Relaxed structures: Fm-3m HfO2(110) on C2/c Nb2O5(100)

3 cells of HfO2(110) on 2 of Nb2O5(100), with [001] along [010]; the film is strained by +3.8% and −3.4% in the plane and −0.9% along its normal. The learned potential PET-MAD placed the film on the substrate, for up to three pairs of terminations. DFT then relaxed up to 6 Å on each side of the interface, with the rest of the substrate held and the rest of the film rigid, and the same atoms of each slab alone.

The strained slab of Fm-3m HfO2(110) alone (33 Hf and 66 O atoms), relaxed in r2SCAN+rVV10:
99
Lattice="4.868 0 0 0 11.0894 0 0 0 32" pbc="T T F"
O 3.193 1.089 7.062
O 1.073 7.852 7.186
O 0.743 0.333 7.33
O 3.514 4.24 7.255
O 1.02 4.326 7.268
O 3.556 7.831 7.33
Hf 4.564 2.469 7.448
Hf 4.719 6.037 7.503
Hf 4.835 9.533 7.466
Hf 2.226 0.585 8.777
Hf 2.237 4.221 8.925
O 3.484 9.91 8.889
O 1.035 2.385 8.973
Hf 2.313 7.879 8.977
O 3.441 2.422 9.139
O 3.483 6 9.098
O 1.086 6.125 9.081
O 1.099 9.611 9.099
O 3.524 7.99 10.725
O 1.069 0.539 10.75
O 3.522 0.513 10.828
O 1.06 4.225 10.776
Hf 4.708 9.83 10.848
Hf 4.704 2.36 10.857
O 3.527 4.225 10.875
Hf 4.727 6.054 10.879
O 1.058 7.876 10.883
Hf 2.28 0.531 12.573
O 1.079 2.379 12.572
O 3.482 2.378 12.573
Hf 2.28 4.227 12.573
O 1.079 6.075 12.572
O 3.482 6.074 12.573
Hf 2.28 7.924 12.573
O 1.079 9.772 12.572
O 3.482 9.771 12.573
O 1.048 0.53 14.338
O 3.513 0.53 14.338
Hf 4.714 2.379 14.338
O 1.048 4.226 14.338
O 3.513 4.227 14.338
Hf 4.714 6.075 14.338
O 1.048 7.923 14.338
O 3.513 7.923 14.338
Hf 4.714 9.772 14.338
Hf 2.28 0.531 16.103
O 1.079 2.379 16.103
O 3.482 2.378 16.104
Hf 2.28 4.227 16.103
O 1.079 6.075 16.103
O 3.482 6.074 16.104
Hf 2.28 7.924 16.103
O 1.079 9.772 16.103
O 3.482 9.771 16.104
O 1.048 0.53 17.869
O 3.513 0.53 17.868
Hf 4.714 2.379 17.869
O 1.048 4.226 17.869
O 3.513 4.227 17.868
Hf 4.714 6.075 17.869
O 1.048 7.923 17.869
O 3.513 7.923 17.868
Hf 4.714 9.772 17.869
Hf 2.28 0.531 19.634
O 1.079 2.379 19.633
O 3.482 2.378 19.634
Hf 2.28 4.227 19.634
O 1.079 6.075 19.633
O 3.482 6.074 19.634
Hf 2.28 7.924 19.634
O 1.079 9.772 19.633
O 3.482 9.771 19.634
Hf 4.715 2.385 21.332
Hf 4.715 6.081 21.332
Hf 4.715 9.778 21.332
O 1.064 0.528 21.402
O 3.526 0.529 21.397
O 1.064 4.225 21.402
O 3.526 4.226 21.397
O 1.064 7.921 21.402
O 3.526 7.922 21.397
O 1.073 2.376 23.155
O 3.464 2.378 23.157
O 1.073 6.072 23.155
O 3.464 6.075 23.157
O 1.073 9.769 23.155
O 3.464 9.771 23.157
Hf 2.276 0.528 23.3
Hf 2.276 4.225 23.3
Hf 2.276 7.921 23.3
Hf 4.709 2.38 24.723
Hf 4.709 6.076 24.723
Hf 4.709 9.773 24.723
O 1.024 0.526 24.947
O 1.024 4.223 24.947
O 1.024 7.919 24.947
O 3.545 0.531 24.95
O 3.545 4.227 24.95
O 3.545 7.924 24.95
